Relaxed surfaces of BiSbCu2S4 (Pmn21)

Miller indices refer to the conventional cell with roughly a = 3.8 Å, b = 6.1 Å, c = 14.4 Å. A slab's termination, or an adsorbate's site, needn't be the most stable one. Unless it was free, the lattice is the bulk crystal's, which may come from another functional.

A (001) slab (2 Bi, 4 Cu, 8 S and 2 Sb atoms), relaxed in r2SCAN+rVV10 with the first 8 atoms held:
16
Lattice="3.8283 0 0 0 6.1034 0 0 0 26.7948" pbc="T T F"
Bi 0 5.953 10.655
S 0 2.358 11.175
Cu 1.914 3.04 12.277
S 1.914 5.313 12.374
S 1.914 2.277 14.421
Cu 1.914 0.007 14.502
S 0 5.322 15.53
Sb 0 2.928 16.052
S 0 3.783 7.128
Cu 0 5.932 7.665
S 1.914 0.825 8.13
Sb 1.914 3.204 8.743
Bi 1.914 0.177 17.986
S 1.914 3.764 18.48
Cu 0 2.798 19.008
S 0 0.694 19.708

A (100) slab (6 Bi, 12 Cu, 24 S and 6 Sb atoms), relaxed in r2SCAN+rVV10 with the first 16 atoms held:
48
Lattice="6.1034 0 0 0 14.3826 0 0 0 24.0307" pbc="T T F"
Bi 5.953 0.892 11.058
S 2.358 1.412 11.058
S 5.322 5.767 11.058
Sb 2.928 6.289 11.058
Cu 3.063 9.706 11.058
S 0.79 9.802 11.058
S 3.826 11.85 11.058
Cu 6.097 11.931 11.058
Cu 3.04 2.514 12.972
S 5.313 2.611 12.972
Cu 0.007 4.739 12.972
S 2.277 4.659 12.972
Bi 0.151 8.083 12.972
S 3.745 8.603 12.972
S 0.781 12.958 12.972
Sb 3.175 13.481 12.972
S 0.726 9.713 7.075
S 2.534 1.387 7.25
S 5.493 5.759 7.242
S 3.812 11.881 7.275
Bi 0.183 0.71 7.369
Sb 3.257 6.43 7.45
Cu 2.752 10.025 7.914
Cu 5.909 11.54 7.929
Bi 0.317 8.1 8.958
Sb 3.357 13.483 9.009
S 5.409 2.547 9.068
S 3.766 8.444 9.084
S 0.822 13.083 9.126
Cu 3.112 2.522 9.16
Cu 0.065 4.706 9.171
S 2.363 4.694 9.151
S 2.337 1.253 14.947
S 5.282 5.892 14.904
Cu 2.991 9.714 14.871
S 3.74 11.885 14.88
Cu 6.039 11.897 14.86
Sb 2.746 6.291 15.022
S 0.695 9.739 14.963
Bi 5.786 0.908 15.073
Cu 3.351 2.834 16.117
Cu 0.194 4.348 16.102
Sb 2.846 13.621 16.581
Bi 5.92 7.901 16.662
S 2.292 4.689 16.756
S 3.569 8.578 16.781
S 0.61 12.951 16.788
S 5.377 2.521 16.956

A (001) slab (2 Bi, 4 Cu, 8 S and 2 Sb atoms), relaxed in r2SCAN+rVV10 with the first 8 atoms held:
16
Lattice="3.8283 0 0 0 6.1034 0 0 0 27.0488" pbc="T T F"
S 1.914 2.277 10.997
Cu 1.914 0.007 11.077
S 0 5.322 12.105
Sb 0 2.928 12.627
Bi 1.914 0.151 14.421
S 1.914 3.745 14.941
Cu 0 3.063 16.044
S 0 0.79 16.14
Bi 0 6.033 7.347
S 0 2.359 7.767
Cu 1.914 2.992 8.83
S 1.914 5.255 8.966
S 0 3.893 18.16
Cu 0 0.056 18.293
S 1.914 0.776 19.297
Sb 1.914 3.106 19.683

A (105) slab (10 Bi, 20 Cu, 40 S and 10 Sb atoms), relaxed in r2SCAN+rVV10 with the first 26 atoms held:
80
Lattice="6.1034 0 0 0 23.9428 0 0 0 24.7764" pbc="T T F"
Cu 3.04 8.62 10.379
Cu 3.063 20.591 10.379
S 5.313 8.678 10.456
S 0.79 20.649 10.456
S 2.358 6.427 10.647
S 3.745 18.399 10.647
S 0.781 0.133 11.829
S 5.322 12.104 11.829
S 2.277 9.908 12.093
S 3.826 21.879 12.093
Sb 3.175 0.446 12.247
Cu 0.007 9.956 12.158
Sb 2.928 12.418 12.247
Cu 6.097 21.928 12.158
Bi 5.953 3.054 12.531
Bi 0.151 15.026 12.531
Cu 3.04 5.559 12.679
Cu 3.063 17.531 12.679
S 5.313 5.617 12.756
S 0.79 17.589 12.756
S 2.358 3.367 12.947
S 3.745 15.338 12.947
S 5.322 9.043 14.129
S 0.781 21.015 14.129
S 2.277 6.847 14.393
S 3.826 18.819 14.393
S 0.746 6.2 7.22
S 5.357 18.171 7.22
S 3.753 4.021 7.619
S 2.35 15.993 7.619
Bi 5.889 9.379 7.916
S 5.411 11.826 7.887
Bi 0.215 21.351 7.916
S 0.693 23.797 7.887
Cu 5.941 4.316 7.996
Sb 2.967 6.498 8.021
Cu 0.163 16.287 7.996
Sb 3.136 18.469 8.021
S 2.324 9.392 8.319
S 3.78 21.364 8.319
Cu 3.38 11.314 8.548
Cu 2.723 23.285 8.548
S 0.774 3.061 9.579
S 5.329 15.032 9.579
S 3.838 0.85 9.751
Cu 0.01 0.853 9.785
S 2.266 12.821 9.751
Cu 6.093 12.824 9.785
Sb 3.198 3.308 9.949
Sb 2.905 15.279 9.949
Bi 5.896 6.128 10.233
Bi 0.207 18.099 10.233
Cu 6.098 6.826 14.516
Cu 0.005 18.797 14.516
Sb 2.875 9.341 14.561
Sb 3.228 21.312 14.561
Bi 5.966 0.112 14.862
Bi 0.137 12.083 14.862
Cu 3.071 2.654 14.992
Cu 3.032 14.625 14.992
S 2.405 0.427 15.142
S 5.33 2.656 15.079
S 3.699 12.399 15.142
S 0.773 14.627 15.079
Cu 0.306 4.213 16.235
Cu 5.797 16.184 16.235
S 5.284 6.068 16.533
S 0.819 18.039 16.533
Cu 2.794 11.123 16.722
Cu 3.31 23.095 16.722
S 2.359 3.727 16.829
Sb 2.831 6.063 16.841
S 3.744 15.699 16.829
Sb 3.273 18.034 16.841
Bi 6.011 8.931 16.889
Bi 0.093 20.903 16.889
S 0.66 11.477 17.317
S 5.443 23.448 17.317
S 3.652 9.251 17.565
S 2.451 21.223 17.565

A (103) slab (8 Bi, 16 Cu, 32 S and 8 Sb atoms), relaxed in r2SCAN+rVV10 with the first 32 atoms held:
64
Lattice="6.1034 0 0 0 18.4055 0 0 0 24.823" pbc="T T F"
Cu 3.063 5.195 10.222
Cu 3.04 14.398 10.222
S 0.79 5.271 10.282
S 5.313 14.474 10.282
Bi 0.151 2.733 10.705
Bi 5.953 11.936 10.705
S 0.781 8.932 10.755
S 5.322 18.134 10.755
S 3.745 3.14 11.029
S 2.358 12.342 11.029
Sb 2.928 0.137 11.081
Sb 3.175 9.34 11.081
S 3.826 6.871 11.56
Cu 6.097 6.934 11.61
Cu 0.007 16.137 11.61
S 2.277 16.074 11.56
Cu 3.063 2.807 13.213
Cu 3.04 12.009 13.213
S 0.79 2.882 13.273
S 5.313 12.085 13.273
Bi 0.151 0.344 13.697
S 0.781 6.543 13.747
Bi 5.953 9.547 13.697
S 5.322 15.745 13.747
S 3.745 0.751 14.021
S 2.358 9.953 14.021
Sb 3.175 6.951 14.073
Sb 2.928 16.154 14.073
S 3.826 4.482 14.551
Cu 6.097 4.545 14.601
Cu 0.007 13.748 14.601
S 2.277 13.685 14.551
S 0.688 7.836 7.117
S 5.415 17.038 7.117
Bi 0.227 5.451 7.666
Bi 5.876 14.654 7.666
S 5.421 2.248 7.869
Cu 2.734 7.552 7.884
S 0.683 11.45 7.869
Cu 3.37 16.755 7.884
S 3.778 5.592 8.046
S 2.325 14.795 8.046
Sb 3.184 2.792 8.401
Sb 2.92 11.995 8.401
Cu 0.021 0.157 8.626
Cu 6.083 9.36 8.626
S 2.304 0.167 8.653
S 3.799 9.37 8.653
S 0.745 0.349 16.242
Cu 3.014 0.381 16.17
Cu 3.089 9.583 16.17
S 5.359 9.551 16.242
Bi 0.107 6.931 16.507
Bi 5.997 16.134 16.507
S 0.807 4.108 16.756
S 5.296 13.311 16.756
Cu 5.813 2.201 16.917
S 2.485 7.476 16.86
Cu 0.29 11.404 16.917
S 3.618 16.678 16.86
Sb 3.256 4.24 17.089
Sb 2.848 13.443 17.089
S 3.737 1.967 17.597
S 2.366 11.169 17.597
